Relaxed structures from a DFT study of BuPO3H2 adsorbed on Ru(0001), with a full layer of H in fcc hollows

They can include metastable forms and reference structures, such as a clean host or a free molecule. Learned potentials proposed many of the starting structures, and made any amorphous part.

A slab (C4H36O3PRu100), relaxed in r2SCAN+rVV10 with the first 50 atoms held:
144
Lattice="13.485 0 0 -6.7425 11.6784 0 0 0 31" pbc="T T F"
Ru 0 1.557 5
Ru 2.697 1.557 5
Ru 5.394 1.557 5
Ru 8.091 1.557 5
Ru 10.788 1.557 5
Ru -1.349 3.893 5
Ru 1.349 3.893 5
Ru 4.045 3.893 5
Ru 6.742 3.893 5
Ru 9.44 3.893 5
Ru -2.697 6.229 5
Ru 0 6.229 5
Ru 2.697 6.229 5
Ru 5.394 6.229 5
Ru 8.091 6.229 5
Ru -4.045 8.564 5
Ru -1.349 8.564 5
Ru 1.349 8.564 5
Ru 4.045 8.564 5
Ru 6.742 8.564 5
Ru -5.394 10.9 5
Ru -2.697 10.9 5
Ru 0 10.9 5
Ru 2.697 10.9 5
Ru 5.394 10.9 5
Ru 1.349 0.779 7.126
Ru 4.045 0.779 7.126
Ru 6.742 0.779 7.126
Ru 9.44 0.779 7.126
Ru 12.136 0.779 7.126
Ru 0 3.114 7.126
Ru 2.697 3.114 7.126
Ru 5.394 3.114 7.126
Ru 8.091 3.114 7.126
Ru 10.788 3.114 7.126
Ru -1.349 5.45 7.126
Ru 1.349 5.45 7.126
Ru 4.045 5.45 7.126
Ru 6.742 5.45 7.126
Ru 9.44 5.45 7.126
Ru -2.697 7.786 7.126
Ru 0 7.786 7.126
Ru 2.697 7.786 7.126
Ru 5.394 7.786 7.126
Ru 8.091 7.786 7.126
Ru -4.045 10.121 7.126
Ru -1.349 10.121 7.126
Ru 1.349 10.121 7.126
Ru 4.045 10.121 7.126
Ru 6.742 10.121 7.126
Ru 0.002 1.555 9.233
Ru 2.699 1.556 9.236
Ru 5.397 1.555 9.235
Ru 8.095 1.555 9.23
Ru 10.791 1.554 9.229
Ru -1.345 3.891 9.236
Ru 1.351 3.892 9.234
Ru 4.049 3.892 9.233
Ru 6.744 3.892 9.233
Ru 9.442 3.895 9.245
Ru -2.696 6.225 9.247
Ru 0.003 6.228 9.229
Ru 2.7 6.226 9.236
Ru 5.397 6.229 9.228
Ru 8.097 6.225 9.244
Ru -4.044 8.562 9.239
Ru -1.344 8.562 9.229
Ru 1.35 8.562 9.236
Ru 4.049 8.562 9.237
Ru 6.744 8.561 9.228
Ru -5.392 10.898 9.234
Ru -2.694 10.898 9.234
Ru 0.003 10.898 9.234
Ru 2.699 10.898 9.236
Ru 5.397 10.899 9.235
Ru 1.35 0.779 11.346
Ru 4.045 0.779 11.346
Ru 6.743 0.776 11.344
Ru 9.439 0.779 11.344
Ru 12.138 0.777 11.344
Ru 0.002 3.114 11.345
Ru 2.697 3.113 11.346
Ru 5.392 3.112 11.343
Ru 8.089 3.107 11.342
Ru 10.793 3.115 11.347
Ru -1.347 5.447 11.347
Ru 1.351 5.45 11.346
Ru 4.042 5.451 11.344
Ru -2.696 7.789 11.346
Ru -0.004 7.783 11.345
Ru 2.697 7.786 11.346
Ru 5.393 7.788 11.343
Ru 8.095 7.79 11.346
Ru -4.045 10.122 11.346
Ru -1.347 10.121 11.345
Ru 1.349 10.12 11.347
Ru 4.046 10.119 11.347
Ru 6.742 10.122 11.345
Ru 6.738 5.45 11.351
Ru 9.446 5.452 11.375
H 2.696 0.003 12.38
H 5.397 -0.001 12.378
H 8.085 -0.001 12.377
H -1.347 2.334 12.375
H 1.349 2.335 12.381
H 4.043 2.337 12.381
H 6.739 2.325 12.377
H 9.441 2.356 12.371
H -2.612 4.621 12.369
H 8.003 4.632 12.354
H 0.006 4.672 12.38
H 2.697 4.674 12.38
H 5.403 4.682 12.381
H -1.365 6.997 12.385
H 1.345 7.008 12.378
H 4.042 7.009 12.378
H 6.757 6.979 12.386
H -4.046 7.113 12.365
H -2.692 9.349 12.38
H -0.002 9.342 12.379
H 2.696 9.345 12.384
H 5.394 9.344 12.382
H 8.086 9.345 12.38
H -6.741 11.675 12.377
H 4.045 11.675 12.37
H 6.926 5.626 14.14
O 9.586 5.571 14.172
H 9.55 0.763 14.431
H 8.164 2.852 14.421
H 12.072 0.855 14.545
H 10.686 2.982 14.53
O 7.174 5.45 15.063
P 8.694 4.994 15.202
C 10.071 1.086 15.342
C 8.693 3.211 15.313
H 4.692 11.072 15.298
C 11.467 0.482 15.376
C 10.097 2.609 15.377
H 9.476 0.709 16.181
H 8.087 2.924 16.178
H 11.985 0.74 16.303
H 10.607 2.954 16.282
O 9.055 5.426 16.689
H 9.356 6.34 16.738

A slab (C4H36O3PRu100), relaxed in r2SCAN+rVV10 with the first 50 atoms held:
144
Lattice="13.485 0 0 -6.7425 11.6784 0 0 0 31" pbc="T T F"
Ru 0 1.557 5
Ru 2.697 1.557 5
Ru 5.394 1.557 5
Ru 8.091 1.557 5
Ru 10.788 1.557 5
Ru -1.349 3.893 5
Ru 1.349 3.893 5
Ru 4.045 3.893 5
Ru 6.742 3.893 5
Ru 9.44 3.893 5
Ru -2.697 6.229 5
Ru 0 6.229 5
Ru 2.697 6.229 5
Ru 5.394 6.229 5
Ru 8.091 6.229 5
Ru -4.045 8.564 5
Ru -1.349 8.564 5
Ru 1.349 8.564 5
Ru 4.045 8.564 5
Ru 6.742 8.564 5
Ru -5.394 10.9 5
Ru -2.697 10.9 5
Ru 0 10.9 5
Ru 2.697 10.9 5
Ru 5.394 10.9 5
Ru 1.349 0.779 7.126
Ru 4.045 0.779 7.126
Ru 6.742 0.779 7.126
Ru 9.44 0.779 7.126
Ru 12.136 0.779 7.126
Ru 0 3.114 7.126
Ru 2.697 3.114 7.126
Ru 5.394 3.114 7.126
Ru 8.091 3.114 7.126
Ru 10.788 3.114 7.126
Ru -1.349 5.45 7.126
Ru 1.349 5.45 7.126
Ru 4.045 5.45 7.126
Ru 6.742 5.45 7.126
Ru 9.44 5.45 7.126
Ru -2.697 7.786 7.126
Ru 0 7.786 7.126
Ru 2.697 7.786 7.126
Ru 5.394 7.786 7.126
Ru 8.091 7.786 7.126
Ru -4.045 10.121 7.126
Ru -1.349 10.121 7.126
Ru 1.349 10.121 7.126
Ru 4.045 10.121 7.126
Ru 6.742 10.121 7.126
Ru 0.003 1.555 9.237
Ru 2.698 1.555 9.227
Ru 5.396 1.556 9.234
Ru 8.095 1.554 9.231
Ru 10.79 1.556 9.237
Ru -1.346 3.892 9.236
Ru 1.352 3.892 9.236
Ru 4.048 3.89 9.233
Ru 6.745 3.89 9.235
Ru 9.443 3.891 9.233
Ru -2.693 6.226 9.229
Ru 0.002 6.226 9.229
Ru 2.699 6.227 9.235
Ru 5.396 6.227 9.235
Ru 8.095 6.226 9.233
Ru -4.043 8.563 9.237
Ru -1.345 8.566 9.248
Ru 1.352 8.562 9.237
Ru 4.048 8.564 9.234
Ru 6.745 8.563 9.233
Ru -5.391 10.9 9.228
Ru -2.691 10.896 9.244
Ru 0 10.896 9.245
Ru 2.701 10.899 9.229
Ru 5.396 10.898 9.234
Ru 1.346 0.779 11.342
Ru 6.749 0.784 11.344
Ru 9.436 0.777 11.346
Ru 12.138 0.779 11.346
Ru -0.001 3.114 11.346
Ru 2.693 3.118 11.343
Ru 5.397 3.117 11.344
Ru 8.094 3.114 11.345
Ru 10.789 3.114 11.347
Ru 1.35 5.448 11.346
Ru 6.741 5.45 11.346
Ru 9.441 5.447 11.343
Ru -1.348 5.453 11.345
Ru 4.047 5.45 11.346
Ru -2.698 7.782 11.347
Ru 0.004 7.786 11.347
Ru 2.698 7.785 11.345
Ru 5.394 7.784 11.346
Ru 8.089 7.784 11.344
Ru -4.048 10.118 11.344
Ru 1.351 10.119 11.346
Ru 4.047 10.122 11.345
Ru 6.74 10.123 11.344
Ru 4.047 0.783 11.352
Ru -1.345 10.117 11.378
H 2.726 0 12.38
H 10.785 0.001 12.378
H 5.382 0.109 12.359
H 1.345 2.336 12.379
H 4.04 2.32 12.382
H 6.751 2.344 12.38
H 9.439 2.337 12.38
H 12.135 2.336 12.382
H -2.694 4.672 12.377
H -0.002 4.674 12.378
H 2.695 4.671 12.38
H 5.394 4.673 12.382
H 8.089 4.669 12.375
H -1.348 7.025 12.386
H 1.35 7.002 12.379
H 4.047 7.007 12.38
H 6.735 7.002 12.378
H 9.438 7.001 12.369
H -2.781 9.293 12.36
H 0.095 9.287 12.365
H 2.702 9.345 12.379
H 5.396 9.345 12.38
H 8.082 9.349 12.369
H -6.741 11.677 12.381
H 1.329 11.668 12.387
H 4.243 0.762 14.117
O -1.209 10.1 14.147
H 8.08 7.76 14.429
H -4.272 9.996 14.409
H -2.915 7.866 14.525
H 9.399 5.61 14.555
O 4.244 0.464 15.043
P -2.147 10.595 15.18
H 7.815 5.452 15.313
C 8.618 7.472 15.34
C -3.697 9.717 15.3
C 8.778 5.96 15.385
C -3.528 8.199 15.37
H 7.998 7.81 16.178
H -4.243 10.106 16.165
H 9.26 5.642 16.313
H -2.976 7.929 16.276
O -1.583 10.499 16.663
H -0.638 10.684 16.706

A slab (C4H36O3PRu100), relaxed in r2SCAN+rVV10 with the first 50 atoms held:
144
Lattice="13.485 0 0 -6.7425 11.6784 0 0 0 31" pbc="T T F"
Ru 0 1.557 5
Ru 2.697 1.557 5
Ru 5.394 1.557 5
Ru 8.091 1.557 5
Ru 10.788 1.557 5
Ru -1.349 3.893 5
Ru 1.349 3.893 5
Ru 4.045 3.893 5
Ru 6.742 3.893 5
Ru 9.44 3.893 5
Ru -2.697 6.229 5
Ru 0 6.229 5
Ru 2.697 6.229 5
Ru 5.394 6.229 5
Ru 8.091 6.229 5
Ru -4.045 8.564 5
Ru -1.349 8.564 5
Ru 1.349 8.564 5
Ru 4.045 8.564 5
Ru 6.742 8.564 5
Ru -5.394 10.9 5
Ru -2.697 10.9 5
Ru 0 10.9 5
Ru 2.697 10.9 5
Ru 5.394 10.9 5
Ru 1.349 0.779 7.126
Ru 4.045 0.779 7.126
Ru 6.742 0.779 7.126
Ru 9.44 0.779 7.126
Ru 12.136 0.779 7.126
Ru 0 3.114 7.126
Ru 2.697 3.114 7.126
Ru 5.394 3.114 7.126
Ru 8.091 3.114 7.126
Ru 10.788 3.114 7.126
Ru -1.349 5.45 7.126
Ru 1.349 5.45 7.126
Ru 4.045 5.45 7.126
Ru 6.742 5.45 7.126
Ru 9.44 5.45 7.126
Ru -2.697 7.786 7.126
Ru 0 7.786 7.126
Ru 2.697 7.786 7.126
Ru 5.394 7.786 7.126
Ru 8.091 7.786 7.126
Ru -4.045 10.121 7.126
Ru -1.349 10.121 7.126
Ru 1.349 10.121 7.126
Ru 4.045 10.121 7.126
Ru 6.742 10.121 7.126
Ru 2.701 1.557 9.227
Ru 5.397 1.555 9.236
Ru 8.094 1.558 9.225
Ru 10.795 1.552 9.248
Ru -1.347 3.892 9.234
Ru 1.353 3.89 9.228
Ru 4.047 3.892 9.237
Ru 6.745 3.891 9.238
Ru 9.44 3.89 9.223
Ru -2.695 6.226 9.232
Ru 0.003 6.227 9.235
Ru 2.7 6.227 9.234
Ru 5.396 6.228 9.236
Ru 8.095 6.228 9.236
Ru -4.045 8.563 9.234
Ru -1.346 8.563 9.237
Ru 1.352 8.562 9.235
Ru 4.05 8.562 9.228
Ru 6.745 8.561 9.226
Ru -5.391 10.899 9.237
Ru -2.695 10.9 9.233
Ru 0.003 10.9 9.233
Ru 2.699 10.9 9.238
Ru -0.001 1.553 9.252
Ru 5.397 10.902 9.252
Ru 1.356 0.775 11.346
Ru 4.049 0.779 11.346
Ru 6.738 0.781 11.344
Ru 9.431 0.773 11.35
Ru 0.012 3.125 11.341
Ru 2.692 3.113 11.344
Ru 5.395 3.116 11.347
Ru 8.088 3.115 11.339
Ru 10.784 3.125 11.347
Ru 4.047 5.449 11.348
Ru 6.741 5.449 11.346
Ru -1.346 5.455 11.342
Ru 1.353 5.451 11.345
Ru 9.434 5.455 11.342
Ru -2.695 7.786 11.345
Ru -0.002 7.787 11.346
Ru 2.698 7.781 11.344
Ru 5.394 7.791 11.344
Ru 8.092 7.782 11.346
Ru -4.042 10.12 11.345
Ru -1.349 10.119 11.346
Ru 1.346 10.119 11.345
Ru 4.042 10.113 11.346
Ru 6.749 10.117 11.345
Ru 12.14 0.774 11.397
H -1.356 2.504 12.339
H 2.706 0.006 12.379
H 5.393 0.005 12.381
H 8.088 0.011 12.384
H 1.318 2.321 12.388
H 4.046 2.337 12.372
H 6.741 2.337 12.38
H 9.481 2.321 12.387
H 0.012 4.68 12.381
H 2.697 4.673 12.379
H 5.392 4.672 12.384
H 8.087 4.673 12.378
H 10.777 4.655 12.381
H -1.35 7.01 12.382
H 1.352 7.005 12.377
H 4.045 7.008 12.378
H 6.74 7.009 12.377
H 9.436 7.005 12.38
H -2.695 9.341 12.382
H -0.003 9.342 12.382
H 2.695 9.329 12.38
H 8.092 9.332 12.379
H 5.393 9.376 12.39
H -6.58 11.583 12.363
H 3.884 11.591 12.363
O 12.195 0.726 13.847
H 11.007 3.123 13.989
H 1.032 0.854 14.612
H 9.76 0.15 14.697
H 2.595 2.805 14.8
H 3.48 1.283 14.865
O 11.156 2.837 14.908
P 11.542 1.306 15.049
C 2.747 1.897 15.392
O 10.217 0.53 15.46
C 1.436 1.149 15.584
H 0.253 2.94 15.816
H 1.613 0.22 16.138
C 0.404 1.987 16.335
H 3.182 2.193 16.35
C 12.534 1.286 16.528
H 12.666 0.241 16.822
H 11.939 1.772 17.307
H 0.799 2.242 17.323

A slab (C4H36O3PRu100), relaxed in r2SCAN+rVV10 with the first 50 atoms held:
144
Lattice="13.485 0 0 -6.7425 11.6784 0 0 0 31" pbc="T T F"
Ru 0 1.557 5
Ru 2.697 1.557 5
Ru 5.394 1.557 5
Ru 8.091 1.557 5
Ru 10.788 1.557 5
Ru -1.349 3.893 5
Ru 1.349 3.893 5
Ru 4.045 3.893 5
Ru 6.742 3.893 5
Ru 9.44 3.893 5
Ru -2.697 6.229 5
Ru 0 6.229 5
Ru 2.697 6.229 5
Ru 5.394 6.229 5
Ru 8.091 6.229 5
Ru -4.045 8.564 5
Ru -1.349 8.564 5
Ru 1.349 8.564 5
Ru 4.045 8.564 5
Ru 6.742 8.564 5
Ru -5.394 10.9 5
Ru -2.697 10.9 5
Ru 0 10.9 5
Ru 2.697 10.9 5
Ru 5.394 10.9 5
Ru 1.349 0.779 7.126
Ru 4.045 0.779 7.126
Ru 6.742 0.779 7.126
Ru 9.44 0.779 7.126
Ru 12.136 0.779 7.126
Ru 0 3.114 7.126
Ru 2.697 3.114 7.126
Ru 5.394 3.114 7.126
Ru 8.091 3.114 7.126
Ru 10.788 3.114 7.126
Ru -1.349 5.45 7.126
Ru 1.349 5.45 7.126
Ru 4.045 5.45 7.126
Ru 6.742 5.45 7.126
Ru 9.44 5.45 7.126
Ru -2.697 7.786 7.126
Ru 0 7.786 7.126
Ru 2.697 7.786 7.126
Ru 5.394 7.786 7.126
Ru 8.091 7.786 7.126
Ru -4.045 10.121 7.126
Ru -1.349 10.121 7.126
Ru 1.349 10.121 7.126
Ru 4.045 10.121 7.126
Ru 6.742 10.121 7.126
Ru 0.001 1.554 9.247
Ru 2.7 1.556 9.23
Ru 5.396 1.555 9.236
Ru 8.094 1.557 9.228
Ru 10.794 1.554 9.244
Ru -1.347 3.891 9.238
Ru 1.353 3.891 9.229
Ru 4.047 3.891 9.236
Ru 6.746 3.891 9.237
Ru 9.441 3.89 9.228
Ru -2.695 6.227 9.234
Ru 0.003 6.226 9.234
Ru 2.7 6.226 9.234
Ru 5.396 6.227 9.236
Ru 8.094 6.227 9.235
Ru -4.044 8.563 9.234
Ru -1.346 8.563 9.236
Ru 1.351 8.563 9.235
Ru 4.049 8.562 9.23
Ru 6.745 8.562 9.229
Ru -5.391 10.898 9.236
Ru -2.695 10.899 9.234
Ru 0.003 10.899 9.233
Ru 2.699 10.899 9.233
Ru 5.397 10.902 9.245
Ru 1.35 0.776 11.347
Ru 4.048 0.779 11.346
Ru 6.739 0.779 11.344
Ru 0.001 3.118 11.346
Ru 2.693 3.112 11.345
Ru 5.394 3.115 11.346
Ru 8.09 3.116 11.343
Ru 10.792 3.119 11.345
Ru 1.35 5.449 11.345
Ru 4.046 5.449 11.347
Ru 6.743 5.448 11.347
Ru -1.348 5.45 11.346
Ru 9.439 5.45 11.345
Ru -2.696 7.786 11.346
Ru -0.001 7.786 11.346
Ru 2.698 7.783 11.344
Ru 5.394 7.787 11.344
Ru 8.092 7.784 11.344
Ru -4.044 10.121 11.345
Ru -1.348 10.12 11.346
Ru 1.346 10.119 11.343
Ru 4.044 10.114 11.342
Ru 6.748 10.123 11.347
Ru 9.435 0.779 11.351
Ru 12.143 0.781 11.376
H 2.703 0.001 12.38
H 5.394 0.003 12.38
H 8.1 0.01 12.382
H 1.332 2.325 12.385
H 4.042 2.336 12.378
H 6.739 2.338 12.378
H 9.454 2.308 12.385
H -1.35 2.442 12.365
H 0.005 4.677 12.38
H 2.695 4.671 12.379
H 5.393 4.674 12.384
H 8.091 4.673 12.382
H 10.783 4.674 12.38
H -4.044 7.003 12.377
H -1.35 7.011 12.38
H 1.351 7.006 12.378
H 4.039 7.006 12.377
H 6.742 7.003 12.369
H -5.393 9.342 12.376
H -2.697 9.342 12.381
H -0.002 9.344 12.38
H 2.693 9.333 12.377
H 5.395 9.364 12.371
H -6.658 11.628 12.37
H 3.957 11.639 12.354
H 9.621 0.969 14.138
O 12.281 0.907 14.171
H 5.492 7.779 14.426
H 4.11 9.87 14.42
H 8.015 7.868 14.544
H 6.631 9.997 14.531
O 9.868 0.792 15.062
P 11.387 0.332 15.201
H 7.374 6.406 15.292
C 6.012 8.1 15.338
C 4.639 10.228 15.312
C 7.407 7.494 15.373
C 6.041 9.623 15.376
H 5.416 7.723 16.176
H 4.032 9.941 16.176
H 7.924 7.749 16.302
H 6.551 9.965 16.283
O 11.748 0.763 16.689
H 12.05 1.677 16.738

A slab (C4H36O3PRu100), relaxed in rev-vdW-DF2 with the first 50 atoms held:
144
Lattice="13.5565 0 0 -6.7782 11.7403 0 0 0 31.1643" pbc="T T F"
Ru 0 1.565 5.027
Ru 2.711 1.565 5.027
Ru 5.423 1.565 5.027
Ru 8.134 1.565 5.027
Ru 10.845 1.565 5.027
Ru -1.356 3.914 5.027
Ru 1.356 3.914 5.027
Ru 4.066 3.914 5.027
Ru 6.778 3.914 5.027
Ru 9.49 3.914 5.027
Ru -2.711 6.262 5.027
Ru 0 6.262 5.027
Ru 2.711 6.262 5.027
Ru 5.423 6.262 5.027
Ru 8.134 6.262 5.027
Ru -4.066 8.609 5.027
Ru -1.356 8.609 5.027
Ru 1.356 8.609 5.027
Ru 4.066 8.609 5.027
Ru 6.778 8.609 5.027
Ru -5.423 10.958 5.027
Ru -2.711 10.958 5.027
Ru 0 10.958 5.027
Ru 2.711 10.958 5.027
Ru 5.423 10.958 5.027
Ru 1.356 0.783 7.164
Ru 4.066 0.783 7.164
Ru 6.778 0.783 7.164
Ru 9.49 0.783 7.164
Ru 12.2 0.783 7.164
Ru 0 3.131 7.164
Ru 2.711 3.131 7.164
Ru 5.423 3.131 7.164
Ru 8.134 3.131 7.164
Ru 10.845 3.131 7.164
Ru -1.356 5.479 7.164
Ru 1.356 5.479 7.164
Ru 4.066 5.479 7.164
Ru 6.778 5.479 7.164
Ru 9.49 5.479 7.164
Ru -2.711 7.827 7.164
Ru 0 7.827 7.164
Ru 2.711 7.827 7.164
Ru 5.423 7.827 7.164
Ru 8.134 7.827 7.164
Ru -4.066 10.175 7.164
Ru -1.356 10.175 7.164
Ru 1.356 10.175 7.164
Ru 4.066 10.175 7.164
Ru 6.778 10.175 7.164
Ru 0.003 1.563 9.286
Ru 2.712 1.563 9.278
Ru 5.425 1.564 9.283
Ru 8.138 1.563 9.281
Ru 10.847 1.564 9.285
Ru -1.353 3.913 9.285
Ru 1.359 3.913 9.285
Ru 4.07 3.911 9.283
Ru 6.781 3.911 9.284
Ru 9.493 3.912 9.283
Ru -2.707 6.259 9.28
Ru 0.002 6.259 9.28
Ru 2.713 6.26 9.284
Ru 5.425 6.261 9.284
Ru 8.137 6.26 9.282
Ru -4.065 8.608 9.285
Ru -1.352 8.611 9.292
Ru 1.359 8.608 9.286
Ru 4.069 8.609 9.283
Ru 6.78 8.608 9.282
Ru -5.42 10.958 9.278
Ru -2.706 10.955 9.289
Ru 0.001 10.955 9.29
Ru 2.715 10.957 9.281
Ru 5.425 10.956 9.283
Ru 1.354 0.783 11.402
Ru 4.07 0.785 11.411
Ru 6.784 0.785 11.403
Ru 9.487 0.781 11.405
Ru 12.202 0.783 11.405
Ru 0 3.13 11.405
Ru 2.709 3.133 11.403
Ru 5.425 3.133 11.404
Ru 8.137 3.131 11.404
Ru 10.846 3.13 11.406
Ru -1.355 5.481 11.405
Ru 1.357 5.478 11.405
Ru 4.068 5.479 11.405
Ru 6.778 5.478 11.405
Ru 9.491 5.477 11.402
Ru -2.71 7.825 11.405
Ru 0.002 7.829 11.407
Ru 2.712 7.826 11.405
Ru 5.423 7.826 11.405
Ru 8.133 7.825 11.402
Ru -4.067 10.172 11.403
Ru -1.352 10.171 11.421
Ru 1.356 10.172 11.406
Ru 4.068 10.175 11.405
Ru 6.777 10.176 11.403
H 2.733 0.001 12.446
H 10.843 0 12.447
H 5.412 0.073 12.433
H -1.357 2.349 12.449
H 1.353 2.348 12.448
H 9.489 2.349 12.449
H 6.785 2.354 12.448
H -2.71 4.697 12.447
H -0.002 4.698 12.447
H 2.71 4.696 12.448
H 5.423 4.697 12.45
H 8.132 4.696 12.444
H -4.066 7.041 12.439
H 1.356 7.042 12.448
H 4.068 7.044 12.449
H 6.773 7.041 12.447
H -2.766 9.358 12.434
H 0.06 9.357 12.441
H 2.714 9.394 12.448
H 5.424 9.394 12.448
H 8.128 9.397 12.44
H -6.777 11.739 12.45
H 4.064 2.333 12.45
H -1.357 7.057 12.453
H 1.342 11.734 12.453
H 4.238 0.755 14.243
O -1.199 10.171 14.39
H 8.12 7.764 14.531
H -4.301 10.021 14.503
H 9.455 5.614 14.696
H -2.932 7.897 14.679
O 4.183 0.474 15.183
H 7.852 5.454 15.445
C -3.758 9.751 15.427
P -2.207 10.662 15.368
C 8.82 5.972 15.522
C 8.649 7.487 15.461
C -3.574 8.232 15.513
H 8.003 7.828 16.29
H -4.35 10.141 16.271
H -3.036 7.973 16.441
H 9.296 5.663 16.465
O -1.734 10.612 16.903
H -0.793 10.843 17

A slab (C4H36O3PRu100), relaxed in vdW-DF2 with the first 50 atoms held:
144
Lattice="13.9732 0 0 -6.9866 12.1011 0 0 0 32.1222" pbc="T T F"
Ru 0 1.613 5.181
Ru 2.795 1.613 5.181
Ru 5.589 1.613 5.181
Ru 8.384 1.613 5.181
Ru 11.178 1.613 5.181
Ru -1.398 4.034 5.181
Ru 1.398 4.034 5.181
Ru 4.191 4.034 5.181
Ru 6.986 4.034 5.181
Ru 9.782 4.034 5.181
Ru -2.795 6.455 5.181
Ru 0 6.455 5.181
Ru 2.795 6.455 5.181
Ru 5.589 6.455 5.181
Ru 8.384 6.455 5.181
Ru -4.191 8.874 5.181
Ru -1.398 8.874 5.181
Ru 1.398 8.874 5.181
Ru 4.191 8.874 5.181
Ru 6.986 8.874 5.181
Ru -5.589 11.295 5.181
Ru -2.795 11.295 5.181
Ru 0 11.295 5.181
Ru 2.795 11.295 5.181
Ru 5.589 11.295 5.181
Ru 1.398 0.807 7.384
Ru 4.191 0.807 7.384
Ru 6.986 0.807 7.384
Ru 9.782 0.807 7.384
Ru 12.575 0.807 7.384
Ru 0 3.227 7.384
Ru 2.795 3.227 7.384
Ru 5.589 3.227 7.384
Ru 8.384 3.227 7.384
Ru 11.178 3.227 7.384
Ru -1.398 5.647 7.384
Ru 1.398 5.647 7.384
Ru 4.191 5.647 7.384
Ru 6.986 5.647 7.384
Ru 9.782 5.647 7.384
Ru -2.795 8.068 7.384
Ru 0 8.068 7.384
Ru 2.795 8.068 7.384
Ru 5.589 8.068 7.384
Ru 8.384 8.068 7.384
Ru -4.191 10.487 7.384
Ru -1.398 10.487 7.384
Ru 1.398 10.487 7.384
Ru 4.191 10.487 7.384
Ru 6.986 10.487 7.384
Ru 0.002 1.612 9.571
Ru 2.796 1.612 9.564
Ru 5.591 1.613 9.569
Ru 8.388 1.611 9.568
Ru 11.181 1.612 9.571
Ru -1.395 4.033 9.57
Ru 1.4 4.033 9.571
Ru 4.194 4.032 9.569
Ru 6.989 4.032 9.57
Ru 9.784 4.032 9.568
Ru -2.791 6.452 9.566
Ru 0.002 6.452 9.566
Ru 2.797 6.453 9.57
Ru 5.591 6.453 9.569
Ru 8.387 6.452 9.568
Ru -4.19 8.873 9.569
Ru -1.394 8.875 9.575
Ru 1.401 8.873 9.572
Ru 4.194 8.873 9.569
Ru 6.989 8.873 9.568
Ru -5.587 11.295 9.564
Ru -2.79 11.293 9.571
Ru 0.002 11.293 9.573
Ru 2.798 11.294 9.567
Ru 5.591 11.293 9.569
Ru 1.396 0.807 11.754
Ru 4.193 0.81 11.76
Ru 6.99 0.809 11.755
Ru 9.777 0.805 11.757
Ru 12.576 0.807 11.756
Ru -0.001 3.228 11.756
Ru 2.792 3.229 11.755
Ru 5.59 3.229 11.756
Ru 8.386 3.228 11.756
Ru 11.178 3.228 11.757
Ru 1.397 5.647 11.756
Ru 4.192 5.648 11.756
Ru 6.986 5.648 11.757
Ru 9.782 5.646 11.753
Ru -1.398 5.651 11.757
Ru -2.793 8.066 11.755
Ru 0 8.07 11.758
Ru 2.794 8.068 11.757
Ru 5.589 8.067 11.756
Ru 8.382 8.068 11.753
Ru -4.193 10.487 11.752
Ru -1.394 10.485 11.76
Ru 1.396 10.487 11.757
Ru 4.192 10.489 11.756
Ru 6.985 10.489 11.755
H 0 0 12.779
H 2.811 0 12.778
H 11.175 0.002 12.776
H 5.576 0.056 12.762
H 1.394 2.421 12.777
H 4.189 2.407 12.783
H 6.99 2.426 12.777
H 9.78 2.422 12.778
H 12.573 2.422 12.778
H -2.795 4.843 12.777
H -0.003 4.843 12.777
H 2.792 4.841 12.778
H 5.588 4.842 12.779
H 8.381 4.842 12.777
H -4.192 7.261 12.767
H -1.402 7.27 12.783
H 1.396 7.261 12.777
H 4.192 7.262 12.778
H 6.984 7.26 12.778
H -5.592 9.687 12.772
H -2.835 9.659 12.761
H 0.038 9.658 12.768
H 2.795 9.683 12.777
H 5.59 9.683 12.778
H 1.387 12.099 12.782
H 4.489 0.791 14.88
H 8.498 8.034 15.038
H -4.333 10.322 15.031
O -1.206 10.552 14.984
H 9.85 5.889 15.177
H -2.963 8.198 15.211
O 4.303 0.46 15.778
H 8.254 5.706 15.911
C 9.212 6.226 15.999
C 9.022 7.754 15.96
C -3.613 8.519 16.033
C -3.812 10.052 15.956
P -2.253 10.993 15.95
H 8.377 8.068 16.789
H -4.42 10.418 16.788
H 9.681 5.912 16.935
H -3.093 8.262 16.962
O -1.834 10.924 17.52
H -0.911 11.187 17.669
